Relaxed structures from a DFT study of the reaction Si3H8(g) → SiH(SiH3)2* + H* (dissociative adsorption) at the two atoms of the upper terrace's last dimer (bare Si and bare Si) on otherwise H-covered Si(001)-2×1 with rebonded SB steps

They can include metastable forms and reference structures, such as a clean host or a free molecule. Learned potentials proposed many of the starting structures, and made any amorphous part.

A slab (H98Si207), relaxed in r2SCAN+rVV10 with the first 128 atoms held:
305
Lattice="15.3748 0 0 0 30.7495 0 0 0 27.5" pbc="T T F"
H 1.922 0.789 6
H 5.766 0.789 6
H 9.609 0.789 6
H 13.453 0.789 6
H 1.922 3.055 6
H 5.766 3.055 6
H 9.609 3.055 6
H 13.453 3.055 6
H 1.922 4.633 6
H 5.766 4.633 6
H 9.609 4.633 6
H 13.453 4.633 6
H 1.922 6.899 6
H 5.766 6.899 6
H 9.609 6.899 6
H 13.453 6.899 6
H 1.922 8.476 6
H 5.766 8.476 6
H 9.609 8.476 6
H 13.453 8.476 6
H 1.922 10.742 6
H 5.766 10.742 6
H 9.609 10.742 6
H 13.453 10.742 6
H 1.922 12.32 6
H 5.766 12.32 6
H 9.609 12.32 6
H 13.453 12.32 6
H 1.922 14.586 6
H 5.766 14.586 6
H 9.609 14.586 6
H 13.453 14.586 6
H 1.922 16.164 6
H 5.766 16.164 6
H 9.609 16.164 6
H 13.453 16.164 6
H 1.922 18.43 6
H 5.766 18.43 6
H 9.609 18.43 6
H 13.453 18.43 6
H 1.922 20.007 6
H 5.766 20.007 6
H 9.609 20.007 6
H 13.453 20.007 6
H 1.922 22.273 6
H 5.766 22.273 6
H 9.609 22.273 6
H 13.453 22.273 6
H 1.922 23.851 6
H 5.766 23.851 6
H 9.609 23.851 6
H 13.453 23.851 6
H 1.922 26.117 6
H 5.766 26.117 6
H 9.609 26.117 6
H 13.453 26.117 6
H 1.922 27.695 6
H 5.766 27.695 6
H 9.609 27.695 6
H 13.453 27.695 6
H 1.922 29.961 6
H 5.766 29.961 6
H 9.609 29.961 6
H 13.453 29.961 6
Si 1.922 1.922 6.968
Si 5.766 1.922 6.968
Si 9.609 1.922 6.968
Si 13.453 1.922 6.968
Si 1.922 5.766 6.968
Si 5.766 5.766 6.968
Si 9.609 5.766 6.968
Si 13.453 5.766 6.968
Si 1.922 9.609 6.968
Si 5.766 9.609 6.968
Si 9.609 9.609 6.968
Si 13.453 9.609 6.968
Si 1.922 13.453 6.968
Si 5.766 13.453 6.968
Si 9.609 13.453 6.968
Si 13.453 13.453 6.968
Si 1.922 17.297 6.968
Si 5.766 17.297 6.968
Si 9.609 17.297 6.968
Si 13.453 17.297 6.968
Si 1.922 21.14 6.968
Si 5.766 21.14 6.968
Si 9.609 21.14 6.968
Si 13.453 21.14 6.968
Si 1.922 24.984 6.968
Si 5.766 24.984 6.968
Si 9.609 24.984 6.968
Si 13.453 24.984 6.968
Si 1.922 28.828 6.968
Si 5.766 28.828 6.968
Si 9.609 28.828 6.968
Si 13.453 28.828 6.968
Si 0 1.922 8.327
Si 3.844 1.922 8.327
Si 7.687 1.922 8.327
Si 11.531 1.922 8.327
Si 0 5.766 8.327
Si 3.844 5.766 8.327
Si 7.687 5.766 8.327
Si 11.531 5.766 8.327
Si 0 9.609 8.327
Si 3.844 9.609 8.327
Si 7.687 9.609 8.327
Si 11.531 9.609 8.327
Si 0 13.453 8.327
Si 3.844 13.453 8.327
Si 7.687 13.453 8.327
Si 11.531 13.453 8.327
Si 0 17.297 8.327
Si 3.844 17.297 8.327
Si 7.687 17.297 8.327
Si 11.531 17.297 8.327
Si 0 21.14 8.327
Si 3.844 21.14 8.327
Si 7.687 21.14 8.327
Si 11.531 21.14 8.327
Si 0 24.984 8.327
Si 3.844 24.984 8.327
Si 7.687 24.984 8.327
Si 11.531 24.984 8.327
Si 0 28.828 8.327
Si 3.844 28.828 8.327
Si 7.687 28.828 8.327
Si 11.531 28.828 8.327
Si 0 3.844 9.63
Si 3.844 3.844 9.63
Si 7.688 3.844 9.63
Si 11.531 3.844 9.63
Si 3.859 11.526 9.616
Si 7.66 11.524 9.611
Si 11.542 11.528 9.618
Si 15.347 11.526 9.616
Si 3.864 26.911 9.616
Si 7.668 26.911 9.616
Si 11.551 26.911 9.615
Si 15.356 26.911 9.615
Si 3.873 15.38 9.672
Si 7.671 15.379 9.674
Si 11.559 15.38 9.669
Si 15.349 15.381 9.667
Si 3.876 19.219 9.711
Si 7.653 19.22 9.709
Si 11.563 19.22 9.71
Si 15.338 19.218 9.712
Si 3.87 23.056 9.669
Si 7.663 23.057 9.669
Si 11.556 23.057 9.668
Si 15.351 23.057 9.668
Si 3.844 7.717 9.792
Si 7.689 7.718 9.795
Si 11.536 7.716 9.792
Si 15.372 7.718 9.794
Si 3.846 30.719 9.794
Si 7.686 30.719 9.794
Si 11.533 30.719 9.794
Si 15.373 30.719 9.794
Si 1.922 3.843 10.944
Si 5.766 3.842 10.944
Si 9.61 3.842 10.944
Si 13.453 3.843 10.945
Si 1.916 11.495 10.866
Si 9.593 11.492 10.866
Si 1.922 15.383 10.95
Si 1.922 26.94 10.869
Si 9.61 26.943 10.868
Si 5.763 11.578 10.958
Si 13.446 11.579 10.961
Si 9.618 15.381 10.963
Si 1.92 19.219 11.005
Si 9.607 19.229 11.002
Si 1.922 23.057 10.952
Si 9.61 23.061 10.952
Si 5.766 26.857 10.958
Si 13.454 26.858 10.957
Si 5.774 15.426 11.079
Si 13.455 15.429 11.074
Si 5.767 23.009 11.074
Si 13.454 23.011 11.07
Si 1.921 7.756 11.233
Si 5.764 7.772 11.239
Si 9.616 7.754 11.233
Si 13.454 7.779 11.247
Si 5.766 19.221 11.174
Si 13.449 19.216 11.178
Si 1.922 30.679 11.234
Si 5.766 30.659 11.244
Si 9.61 30.68 11.234
Si 13.453 30.659 11.244
Si 1.913 13.394 12.153
Si 9.626 13.39 12.173
Si 1.923 25.044 12.161
Si 9.611 25.047 12.16
Si 5.767 13.467 12.346
Si 13.444 13.471 12.339
Si 1.919 17.27 12.303
Si 9.633 17.278 12.304
Si 1.921 21.169 12.303
Si 9.613 21.174 12.302
Si 5.768 24.967 12.339
Si 13.453 24.968 12.336
Si 1.922 2.009 12.428
Si 5.766 2.003 12.426
Si 9.61 2.009 12.428
Si 13.453 2.003 12.426
Si 1.922 5.677 12.428
Si 5.766 5.682 12.426
Si 9.612 5.676 12.427
Si 13.453 5.684 12.426
Si 1.919 9.847 12.524
Si 9.632 9.842 12.52
Si 1.922 28.588 12.525
Si 9.61 28.591 12.524
Si 5.761 9.869 12.553
Si 13.45 9.879 12.563
Si 5.764 17.275 12.559
Si 13.44 17.269 12.562
Si 5.769 21.165 12.559
Si 13.452 21.168 12.552
Si 5.766 28.558 12.559
Si 13.454 28.559 12.559
Si -0.001 2.638 13.641
Si 3.846 2.638 13.641
Si 7.686 2.638 13.641
Si 11.534 2.637 13.642
Si 3.845 5.048 13.641
Si 7.687 5.049 13.64
Si 11.534 5.048 13.642
Si 15.373 5.049 13.641
Si 0.056 13.134 13.563
Si 3.772 13.129 13.556
Si 7.749 13.074 13.57
Si 11.469 13.17 13.593
Si 0.062 25.304 13.566
Si 3.782 25.304 13.567
Si 7.752 25.309 13.567
Si 11.47 25.306 13.567
Si 0.022 10.635 13.735
Si 3.818 10.633 13.733
Si 7.721 10.585 13.722
Si 11.518 10.661 13.745
Si 0.024 27.803 13.736
Si 3.821 27.803 13.736
Si 7.712 27.806 13.735
Si 11.508 27.804 13.736
Si 11.412 17.131 13.826
Si 0.109 17.18 13.8
Si 3.724 17.184 13.806
Si 7.81 17.231 13.798
Si 0.112 21.259 13.8
Si 3.728 21.259 13.802
Si 7.81 21.271 13.804
Si 11.419 21.257 13.803
Si 8.672 15.073 14.583
Si 0.703 15.067 14.898
Si 3.123 15.061 14.884
Si 0.71 23.371 14.899
Si 3.131 23.371 14.9
Si 8.405 23.38 14.901
Si 10.825 23.372 14.899
H 0 2.112 15.039
H 3.845 2.112 15.039
H 7.687 2.113 15.039
H 11.533 2.11 15.039
H 0 5.575 15.039
H 3.845 5.575 15.039
H 7.687 5.576 15.038
H 11.532 5.574 15.04
Si 0.705 19.22 14.976
Si 3.117 19.224 14.978
Si 8.436 19.248 14.982
Si 10.848 19.209 14.973
H 0.042 10.146 15.146
H 7.729 10.117 15.139
H 11.488 10.139 15.144
H 3.806 10.153 15.147
Si 10.95 15.064 15.083
H 0.04 28.294 15.146
H 3.805 28.294 15.146
H 7.728 28.298 15.145
H 11.492 28.296 15.145
H 5.477 12.769 15.901
H 5.51 17.282 16.204
H 3.62 15.039 16.298
H 0.231 15.068 16.315
H 7.991 15.13 16.349
H 0.226 23.369 16.313
H 3.615 23.369 16.314
H 7.918 23.377 16.314
H 11.31 23.374 16.313
H 0.217 19.22 16.388
H 3.602 19.229 16.392
H 7.932 19.227 16.389
H 11.322 19.229 16.39
Si 6.04 12.864 17.273
H 7.048 11.792 17.466
Si 7.07 14.942 17.574
Si 5.758 16.881 17.611
H 4.947 12.708 18.266
H 4.468 16.633 18.3
H 6.5 17.957 18.312
H 8.03 14.892 18.709

A slab (H98Si207), relaxed in r2SCAN+rVV10 with the first 128 atoms held:
305
Lattice="15.3748 0 0 0 30.7495 0 0 0 27.5" pbc="T T F"
H 1.922 0.789 6
H 5.766 0.789 6
H 9.609 0.789 6
H 13.453 0.789 6
H 1.922 3.055 6
H 5.766 3.055 6
H 9.609 3.055 6
H 13.453 3.055 6
H 1.922 4.633 6
H 5.766 4.633 6
H 9.609 4.633 6
H 13.453 4.633 6
H 1.922 6.899 6
H 5.766 6.899 6
H 9.609 6.899 6
H 13.453 6.899 6
H 1.922 8.476 6
H 5.766 8.476 6
H 9.609 8.476 6
H 13.453 8.476 6
H 1.922 10.742 6
H 5.766 10.742 6
H 9.609 10.742 6
H 13.453 10.742 6
H 1.922 12.32 6
H 5.766 12.32 6
H 9.609 12.32 6
H 13.453 12.32 6
H 1.922 14.586 6
H 5.766 14.586 6
H 9.609 14.586 6
H 13.453 14.586 6
H 1.922 16.164 6
H 5.766 16.164 6
H 9.609 16.164 6
H 13.453 16.164 6
H 1.922 18.43 6
H 5.766 18.43 6
H 9.609 18.43 6
H 13.453 18.43 6
H 1.922 20.007 6
H 5.766 20.007 6
H 9.609 20.007 6
H 13.453 20.007 6
H 1.922 22.273 6
H 5.766 22.273 6
H 9.609 22.273 6
H 13.453 22.273 6
H 1.922 23.851 6
H 5.766 23.851 6
H 9.609 23.851 6
H 13.453 23.851 6
H 1.922 26.117 6
H 5.766 26.117 6
H 9.609 26.117 6
H 13.453 26.117 6
H 1.922 27.695 6
H 5.766 27.695 6
H 9.609 27.695 6
H 13.453 27.695 6
H 1.922 29.961 6
H 5.766 29.961 6
H 9.609 29.961 6
H 13.453 29.961 6
Si 1.922 1.922 6.968
Si 5.766 1.922 6.968
Si 9.609 1.922 6.968
Si 13.453 1.922 6.968
Si 1.922 5.766 6.968
Si 5.766 5.766 6.968
Si 9.609 5.766 6.968
Si 13.453 5.766 6.968
Si 1.922 9.609 6.968
Si 5.766 9.609 6.968
Si 9.609 9.609 6.968
Si 13.453 9.609 6.968
Si 1.922 13.453 6.968
Si 5.766 13.453 6.968
Si 9.609 13.453 6.968
Si 13.453 13.453 6.968
Si 1.922 17.297 6.968
Si 5.766 17.297 6.968
Si 9.609 17.297 6.968
Si 13.453 17.297 6.968
Si 1.922 21.14 6.968
Si 5.766 21.14 6.968
Si 9.609 21.14 6.968
Si 13.453 21.14 6.968
Si 1.922 24.984 6.968
Si 5.766 24.984 6.968
Si 9.609 24.984 6.968
Si 13.453 24.984 6.968
Si 1.922 28.828 6.968
Si 5.766 28.828 6.968
Si 9.609 28.828 6.968
Si 13.453 28.828 6.968
Si 0 1.922 8.327
Si 3.844 1.922 8.327
Si 7.687 1.922 8.327
Si 11.531 1.922 8.327
Si 0 5.766 8.327
Si 3.844 5.766 8.327
Si 7.687 5.766 8.327
Si 11.531 5.766 8.327
Si 0 9.609 8.327
Si 3.844 9.609 8.327
Si 7.687 9.609 8.327
Si 11.531 9.609 8.327
Si 0 13.453 8.327
Si 3.844 13.453 8.327
Si 7.687 13.453 8.327
Si 11.531 13.453 8.327
Si 0 17.297 8.327
Si 3.844 17.297 8.327
Si 7.687 17.297 8.327
Si 11.531 17.297 8.327
Si 0 21.14 8.327
Si 3.844 21.14 8.327
Si 7.687 21.14 8.327
Si 11.531 21.14 8.327
Si 0 24.984 8.327
Si 3.844 24.984 8.327
Si 7.687 24.984 8.327
Si 11.531 24.984 8.327
Si 0 28.828 8.327
Si 3.844 28.828 8.327
Si 7.687 28.828 8.327
Si 11.531 28.828 8.327
Si 0 3.844 9.63
Si 3.844 3.844 9.63
Si 7.688 3.844 9.63
Si 11.531 3.844 9.63
Si 3.858 11.526 9.616
Si 7.658 11.524 9.613
Si 11.54 11.527 9.618
Si 15.347 11.526 9.616
Si 3.864 26.91 9.616
Si 7.668 26.911 9.616
Si 11.551 26.911 9.615
Si 15.356 26.911 9.616
Si 3.871 15.38 9.671
Si 7.671 15.379 9.672
Si 11.56 15.38 9.668
Si 15.349 15.381 9.668
Si 3.875 19.219 9.71
Si 7.654 19.22 9.709
Si 11.567 19.221 9.707
Si 15.34 19.218 9.713
Si 3.87 23.056 9.669
Si 7.664 23.056 9.669
Si 11.557 23.057 9.668
Si 15.351 23.056 9.669
Si 3.844 7.717 9.792
Si 7.688 7.718 9.795
Si 11.536 7.717 9.793
Si 15.371 7.718 9.794
Si 3.846 30.719 9.794
Si 7.686 30.719 9.794
Si 11.533 30.719 9.794
Si 15.373 30.719 9.794
Si 1.922 3.843 10.944
Si 5.766 3.843 10.944
Si 9.61 3.843 10.944
Si 13.453 3.844 10.945
Si 1.915 11.496 10.867
Si 9.592 11.494 10.868
Si 1.922 26.939 10.869
Si 9.61 26.942 10.869
Si 5.76 11.579 10.96
Si 13.444 11.579 10.96
Si 1.922 15.382 10.952
Si 9.619 15.382 10.959
Si 1.922 19.217 11.007
Si 9.612 19.233 10.996
Si 1.923 23.055 10.953
Si 9.611 23.06 10.953
Si 5.766 26.857 10.958
Si 13.454 26.858 10.958
Si 5.772 15.425 11.075
Si 13.455 15.43 11.075
Si 5.767 23.009 11.074
Si 13.454 23.009 11.073
Si 1.921 7.756 11.233
Si 5.764 7.773 11.24
Si 9.615 7.756 11.233
Si 13.453 7.78 11.247
Si 5.765 19.22 11.172
Si 13.45 19.216 11.178
Si 1.922 30.679 11.234
Si 5.766 30.659 11.245
Si 9.61 30.68 11.234
Si 13.453 30.659 11.245
Si 1.912 13.394 12.157
Si 9.626 13.393 12.172
Si 1.923 25.043 12.161
Si 9.611 25.047 12.161
Si 5.761 13.468 12.346
Si 13.438 13.471 12.338
Si 1.921 17.268 12.307
Si 9.643 17.284 12.291
Si 1.923 21.167 12.305
Si 9.614 21.173 12.304
Si 5.768 24.967 12.339
Si 13.454 24.967 12.337
Si 1.922 2.009 12.428
Si 5.766 2.003 12.426
Si 9.61 2.01 12.428
Si 13.453 2.003 12.426
Si 1.922 5.677 12.428
Si 5.766 5.683 12.426
Si 9.611 5.677 12.428
Si 13.453 5.684 12.426
Si 1.918 9.847 12.524
Si 9.632 9.845 12.522
Si 1.922 28.588 12.525
Si 9.611 28.59 12.525
Si 5.761 9.871 12.555
Si 13.447 9.881 12.563
Si 5.764 17.272 12.553
Si 13.438 17.271 12.562
Si 5.769 21.164 12.559
Si 13.452 21.165 12.555
Si 5.766 28.558 12.559
Si 13.454 28.558 12.559
Si -0.001 2.638 13.641
Si 3.845 2.638 13.641
Si 7.686 2.638 13.641
Si 11.533 2.637 13.642
Si 3.845 5.048 13.641
Si 7.687 5.05 13.64
Si 11.534 5.048 13.642
Si 15.373 5.049 13.641
Si 0.05 13.132 13.56
Si 3.769 13.129 13.564
Si 7.745 13.08 13.564
Si 11.466 13.176 13.597
Si 0.063 25.303 13.567
Si 3.783 25.303 13.567
Si 7.752 25.308 13.567
Si 11.47 25.304 13.567
Si 0.02 10.635 13.734
Si 3.816 10.631 13.734
Si 7.721 10.591 13.724
Si 11.517 10.666 13.745
Si 0.024 27.802 13.736
Si 3.821 27.802 13.736
Si 7.712 27.805 13.736
Si 11.508 27.803 13.736
Si 11.411 17.125 13.826
Si 0.108 17.181 13.799
Si 3.728 17.179 13.81
Si 7.818 17.231 13.77
Si 0.115 21.256 13.803
Si 3.73 21.256 13.804
Si 7.809 21.266 13.804
Si 11.419 21.252 13.808
Si 8.667 15.08 14.575
Si 0.691 15.065 14.892
Si 3.107 15.061 14.891
Si 0.712 23.369 14.9
Si 3.132 23.37 14.901
Si 8.403 23.377 14.901
Si 10.824 23.37 14.9
H 0 2.112 15.039
H 3.845 2.112 15.039
H 7.687 2.113 15.039
H 11.532 2.111 15.039
H 0 5.575 15.039
H 3.845 5.574 15.039
H 7.687 5.576 15.038
H 11.532 5.574 15.039
Si 0.711 19.216 14.98
Si 3.126 19.219 14.982
Si 8.428 19.237 14.978
Si 10.842 19.201 14.975
H 0.04 10.147 15.145
H 3.802 10.147 15.148
H 7.727 10.129 15.144
H 11.489 10.141 15.144
Si 10.954 15.064 15.108
H 0.04 28.293 15.146
H 3.805 28.293 15.146
H 7.728 28.297 15.145
H 11.493 28.295 15.145
H 5.558 12.571 15.963
H 3.569 15.045 16.315
H 0.219 15.065 16.31
H 8.114 15.129 16.328
H 5.947 16.185 16.268
H 0.228 23.369 16.314
H 3.617 23.369 16.314
H 7.916 23.374 16.313
H 11.307 23.374 16.314
H 0.22 19.217 16.391
H 3.62 19.217 16.393
H 7.909 19.206 16.38
H 11.31 19.219 16.395
Si 6.779 15.28 17.1
Si 5.949 13.103 17.293
H 7.03 12.264 17.867
H 4.776 13.096 18.201
H 8.22 17.543 18.783
Si 7.489 16.291 19.089
H 8.375 15.345 19.808
H 6.298 16.589 19.923

A slab (H98Si207), relaxed in r2SCAN+rVV10 with the first 128 atoms held:
305
Lattice="15.3748 0 0 0 30.7495 0 0 0 27.5" pbc="T T F"
H 1.922 0.789 6
H 5.766 0.789 6
H 9.609 0.789 6
H 13.453 0.789 6
H 1.922 3.055 6
H 5.766 3.055 6
H 9.609 3.055 6
H 13.453 3.055 6
H 1.922 4.633 6
H 5.766 4.633 6
H 9.609 4.633 6
H 13.453 4.633 6
H 1.922 6.899 6
H 5.766 6.899 6
H 9.609 6.899 6
H 13.453 6.899 6
H 1.922 8.476 6
H 5.766 8.476 6
H 9.609 8.476 6
H 13.453 8.476 6
H 1.922 10.742 6
H 5.766 10.742 6
H 9.609 10.742 6
H 13.453 10.742 6
H 1.922 12.32 6
H 5.766 12.32 6
H 9.609 12.32 6
H 13.453 12.32 6
H 1.922 14.586 6
H 5.766 14.586 6
H 9.609 14.586 6
H 13.453 14.586 6
H 1.922 16.164 6
H 5.766 16.164 6
H 9.609 16.164 6
H 13.453 16.164 6
H 1.922 18.43 6
H 5.766 18.43 6
H 9.609 18.43 6
H 13.453 18.43 6
H 1.922 20.007 6
H 5.766 20.007 6
H 9.609 20.007 6
H 13.453 20.007 6
H 1.922 22.273 6
H 5.766 22.273 6
H 9.609 22.273 6
H 13.453 22.273 6
H 1.922 23.851 6
H 5.766 23.851 6
H 9.609 23.851 6
H 13.453 23.851 6
H 1.922 26.117 6
H 5.766 26.117 6
H 9.609 26.117 6
H 13.453 26.117 6
H 1.922 27.695 6
H 5.766 27.695 6
H 9.609 27.695 6
H 13.453 27.695 6
H 1.922 29.961 6
H 5.766 29.961 6
H 9.609 29.961 6
H 13.453 29.961 6
Si 1.922 1.922 6.968
Si 5.766 1.922 6.968
Si 9.609 1.922 6.968
Si 13.453 1.922 6.968
Si 1.922 5.766 6.968
Si 5.766 5.766 6.968
Si 9.609 5.766 6.968
Si 13.453 5.766 6.968
Si 1.922 9.609 6.968
Si 5.766 9.609 6.968
Si 9.609 9.609 6.968
Si 13.453 9.609 6.968
Si 1.922 13.453 6.968
Si 5.766 13.453 6.968
Si 9.609 13.453 6.968
Si 13.453 13.453 6.968
Si 1.922 17.297 6.968
Si 5.766 17.297 6.968
Si 9.609 17.297 6.968
Si 13.453 17.297 6.968
Si 1.922 21.14 6.968
Si 5.766 21.14 6.968
Si 9.609 21.14 6.968
Si 13.453 21.14 6.968
Si 1.922 24.984 6.968
Si 5.766 24.984 6.968
Si 9.609 24.984 6.968
Si 13.453 24.984 6.968
Si 1.922 28.828 6.968
Si 5.766 28.828 6.968
Si 9.609 28.828 6.968
Si 13.453 28.828 6.968
Si 0 1.922 8.327
Si 3.844 1.922 8.327
Si 7.687 1.922 8.327
Si 11.531 1.922 8.327
Si 0 5.766 8.327
Si 3.844 5.766 8.327
Si 7.687 5.766 8.327
Si 11.531 5.766 8.327
Si 0 9.609 8.327
Si 3.844 9.609 8.327
Si 7.687 9.609 8.327
Si 11.531 9.609 8.327
Si 0 13.453 8.327
Si 3.844 13.453 8.327
Si 7.687 13.453 8.327
Si 11.531 13.453 8.327
Si 0 17.297 8.327
Si 3.844 17.297 8.327
Si 7.687 17.297 8.327
Si 11.531 17.297 8.327
Si 0 21.14 8.327
Si 3.844 21.14 8.327
Si 7.687 21.14 8.327
Si 11.531 21.14 8.327
Si 0 24.984 8.327
Si 3.844 24.984 8.327
Si 7.687 24.984 8.327
Si 11.531 24.984 8.327
Si 0 28.828 8.327
Si 3.844 28.828 8.327
Si 7.687 28.828 8.327
Si 11.531 28.828 8.327
Si 0 3.843 9.63
Si 3.843 3.843 9.63
Si 7.688 3.843 9.63
Si 11.531 3.843 9.63
Si 3.861 11.525 9.615
Si 7.666 11.523 9.611
Si 11.547 11.526 9.616
Si 15.351 11.526 9.617
Si 3.863 26.911 9.615
Si 7.668 26.911 9.615
Si 11.551 26.911 9.615
Si 15.356 26.911 9.615
Si 3.873 15.38 9.672
Si 7.671 15.38 9.672
Si 11.551 15.381 9.674
Si 15.347 15.381 9.672
Si 3.875 19.22 9.71
Si 7.655 19.222 9.707
Si 11.564 19.22 9.71
Si 15.34 19.219 9.712
Si 3.868 23.057 9.669
Si 7.662 23.057 9.668
Si 11.557 23.057 9.668
Si 15.351 23.057 9.669
Si -0.001 7.716 9.793
Si 3.843 7.715 9.791
Si 7.687 7.716 9.793
Si 11.535 7.716 9.792
Si 3.845 30.719 9.794
Si 7.685 30.719 9.794
Si 11.533 30.719 9.794
Si 15.373 30.719 9.794
Si 1.922 3.843 10.944
Si 5.766 3.841 10.944
Si 9.61 3.84 10.944
Si 13.453 3.842 10.944
Si 1.92 11.495 10.868
Si 9.602 11.484 10.863
Si 1.922 26.94 10.869
Si 9.61 26.946 10.867
Si 5.765 11.57 10.954
Si 13.449 11.577 10.963
Si 1.923 15.381 10.953
Si 9.611 15.376 10.972
Si 1.921 19.22 11.006
Si 9.608 19.234 11
Si 1.922 23.057 10.954
Si 9.61 23.066 10.95
Si 5.765 26.859 10.957
Si 13.454 26.859 10.957
Si 5.775 15.428 11.079
Si 13.448 15.429 11.081
Si 5.766 23.013 11.073
Si 13.454 23.012 11.072
Si 9.613 7.746 11.231
Si 1.922 7.755 11.233
Si 5.762 7.767 11.236
Si 13.455 7.773 11.243
Si 5.766 19.228 11.17
Si 13.451 19.221 11.178
Si 1.922 30.679 11.234
Si 5.765 30.66 11.244
Si 9.61 30.681 11.232
Si 13.454 30.66 11.244
Si 1.923 13.392 12.159
Si 9.607 13.381 12.175
Si 1.922 25.044 12.162
Si 9.61 25.051 12.159
Si 5.76 13.46 12.335
Si 13.456 13.469 12.347
Si 1.922 17.271 12.304
Si 9.61 17.282 12.308
Si 1.922 21.168 12.305
Si 9.61 21.181 12.3
Si 5.767 24.971 12.339
Si 13.453 24.97 12.338
Si 1.922 2.009 12.428
Si 5.765 2.002 12.426
Si 9.61 2.008 12.429
Si 13.453 2.002 12.426
Si 1.922 5.676 12.429
Si 5.765 5.679 12.426
Si 9.61 5.671 12.427
Si 13.453 5.681 12.426
Si 1.921 9.846 12.524
Si 9.619 9.83 12.512
Si 5.757 9.861 12.548
Si 1.922 28.589 12.525
Si 9.61 28.594 12.522
Si 13.458 9.87 12.559
Si 5.76 17.284 12.553
Si 13.453 17.275 12.567
Si 5.767 21.171 12.558
Si 13.452 21.17 12.557
Si 5.765 28.561 12.557
Si 13.454 28.56 12.558
Si -0.001 2.637 13.642
Si 3.845 2.637 13.642
Si 7.686 2.636 13.642
Si 11.533 2.636 13.642
Si -0.001 5.048 13.642
Si 3.845 5.047 13.642
Si 7.686 5.047 13.641
Si 11.533 5.046 13.642
Si 0.068 13.129 13.571
Si 3.781 13.125 13.564
Si 7.73 13.059 13.564
Si 11.473 13.107 13.572
Si 0.062 25.304 13.567
Si 3.782 25.305 13.567
Si 7.751 25.317 13.565
Si 11.469 25.314 13.565
Si 0.026 10.631 13.74
Si 3.821 10.627 13.734
Si 7.708 10.574 13.725
Si 11.515 10.613 13.739
Si 0.024 27.803 13.736
Si 3.82 27.804 13.736
Si 7.712 27.811 13.733
Si 11.508 27.809 13.734
Si 0.12 17.181 13.81
Si 3.729 17.187 13.803
Si 11.412 17.211 13.817
Si 7.791 17.254 13.81
Si 0.115 21.257 13.805
Si 3.728 21.259 13.806
Si 7.807 21.288 13.803
Si 11.414 21.279 13.802
Si 8.544 15.088 14.553
Si 10.79 15.084 14.792
Si 0.737 15.064 14.886
Si 3.151 15.067 14.892
Si 0.712 23.371 14.902
Si 3.132 23.372 14.902
Si 8.401 23.394 14.901
Si 10.821 23.389 14.901
H 0 2.11 15.039
H 3.844 2.11 15.039
H 7.686 2.11 15.039
H 11.533 2.109 15.039
H -0.001 5.574 15.039
H 3.845 5.574 15.039
H 7.687 5.574 15.038
H 11.532 5.573 15.039
Si 0.715 19.219 14.984
Si 3.129 19.221 14.985
Si 8.412 19.275 14.998
Si 10.824 19.255 14.992
H 0.042 10.142 15.15
H 3.807 10.136 15.144
H 7.725 10.096 15.139
H 11.489 10.119 15.147
H 0.039 28.295 15.146
H 3.805 28.296 15.145
H 7.728 28.303 15.143
H 11.492 28.301 15.143
H 13.435 16.834 16.028
H 13.446 13.359 16.073
H 0.282 15.056 16.311
H 3.627 15.066 16.308
H 0.227 23.37 16.315
H 3.617 23.371 16.315
H 7.911 23.386 16.312
H 11.31 23.384 16.312
H 0.216 19.221 16.393
H 3.624 19.218 16.395
H 7.907 19.258 16.403
H 11.322 19.258 16.4
Si 13.202 13.944 17.419
Si 13.167 16.296 17.392
H 11.829 16.789 17.817
H 11.919 13.409 17.943
H 14.301 13.485 18.311
H 0.783 16.857 18.329
Si 14.795 17.15 18.846
H 14.653 18.621 19
H 14.653 16.519 20.183
